Relaxed structures: Pm-3m HoHg(111) on Fm-3m Cu(111)

1 cell of HoHg(111) on 4 of Cu(111), with [1-10] along [10-1]; the film is strained by −2.5% and −2.5% in the plane and +2.2% along its normal. The learned potential PET-MAD placed the film on the substrate, for up to three pairs of terminations. DFT then relaxed up to 6 Å on each side of the interface, with the rest of the substrate held and the rest of the film rigid, and the same atoms of each slab alone.

The interface (24 Cu, 6 Hg and 6 Ho atoms), relaxed in r2SCAN+rVV10:
36
Lattice="5.0479 0 0 -2.5239 4.3716 0 0 0 38.4" pbc="T T F"
Cu 1.262 0.724 7.178
Cu 3.787 0.724 7.178
Cu 0.001 2.909 7.178
Cu 2.525 2.909 7.178
Cu 0 1.452 9.205
Cu 2.524 1.452 9.205
Cu -1.262 3.638 9.205
Cu 1.262 3.638 9.205
Cu 0.005 0.002 11.238
Cu 2.529 0.002 11.238
Cu -1.257 2.188 11.238
Cu 1.267 2.188 11.238
Cu 1.271 0.727 13.284
Cu 3.8 0.727 13.284
Cu 0.01 2.915 13.296
Cu 2.535 2.918 13.284
Cu 0.026 1.437 15.348
Cu 2.549 1.451 15.309
Cu 1.3 3.643 15.348
Cu -1.25 3.644 15.356
Cu 1.288 2.18 17.349
Cu -1.208 2.175 17.356
Cu 0.044 4.346 17.356
Cu -2.479 4.355 17.546
Hg 2.541 1.46 19.54
Ho 0.018 2.917 19.956
Hg 0.025 0 21.29
Ho 2.542 1.462 22.458
Hg 0.026 2.916 23.496
Ho 0.013 0.009 24.553
Hg 2.537 1.466 25.633
Ho 0.013 2.921 26.719
Hg 0.007 0.007 27.916
Ho 2.53 1.459 28.992
Hg 0.007 2.918 30.319
Ho 0.004 0.003 31.126

The strained slab of Pm-3m HoHg(111) alone (6 Hg and 6 Ho atoms), relaxed in r2SCAN+rVV10:
12
Lattice="5.0479 0 0 -2.5239 4.3716 0 0 0 25.6" pbc="T T F"
Hg 2.555 1.462 6.989
Ho 0.024 2.923 7.853
Hg 0.018 0.012 8.858
Ho 2.546 1.467 10
Hg 0.017 2.927 11.175
Ho 0.018 0.012 12.181
Hg 2.542 1.469 13.26
Ho 0.018 2.924 14.347
Hg 0.012 0.01 15.543
Ho 2.535 1.462 16.619
Hg 0.012 2.921 17.946
Ho 0.009 0.006 18.753

The interface (24 Cu, 6 Hg and 6 Ho atoms), relaxed in r2SCAN+rVV10:
36
Lattice="5.0479 0 0 -2.5239 4.3716 0 0 0 38.4" pbc="T T F"
Cu 1.262 0.724 7.217
Cu 3.787 0.724 7.217
Cu 0.001 2.909 7.217
Cu 2.525 2.909 7.217
Cu 0 1.452 9.245
Cu 2.524 1.452 9.245
Cu -1.262 3.638 9.245
Cu 1.262 3.638 9.245
Cu 0.005 0.002 11.277
Cu 2.529 0.002 11.277
Cu -1.257 2.188 11.277
Cu 1.267 2.188 11.277
Cu 1.278 0.737 13.342
Cu 3.782 0.738 13.345
Cu 0.01 2.917 13.282
Cu 2.531 2.908 13.344
Cu 0.017 1.51 15.336
Cu -1.197 3.615 15.331
Cu 1.236 3.618 15.344
Cu 2.541 1.457 15.55
Cu 0.035 0.002 17.083
Cu -1.224 2.188 17.647
Cu 1.299 2.186 17.678
Cu 0.036 4.371 17.657
Ho -2.48 4.368 19.521
Hg 0.043 2.912 20.266
Ho 2.558 1.459 21.415
Hg 0.031 0.003 22.646
Ho 0.042 2.912 23.543
Hg 2.578 1.448 24.654
Ho -2.47 4.363 25.733
Hg 0.051 2.905 26.849
Ho 2.579 1.444 27.941
Hg -2.47 4.357 29.101
Ho 0.055 2.904 30.155
Hg 2.577 1.447 31.067

The strained slab of Pm-3m HoHg(111) alone (6 Hg and 6 Ho atoms), relaxed in r2SCAN+rVV10:
12
Lattice="5.0479 0 0 -2.5239 4.3716 0 0 0 25.6" pbc="T T F"
Ho 0.006 0.024 7.072
Hg 0.016 2.933 7.869
Ho 2.534 1.479 9.095
Hg 0.008 0.024 10.216
Ho 0.021 2.932 11.319
Hg 2.552 1.472 12.334
Ho 0.028 0.014 13.413
Hg 0.026 2.928 14.528
Ho 2.553 1.467 15.621
Hg 0.028 0.009 16.781
Ho 0.029 2.927 17.834
Hg 2.551 1.47 18.747
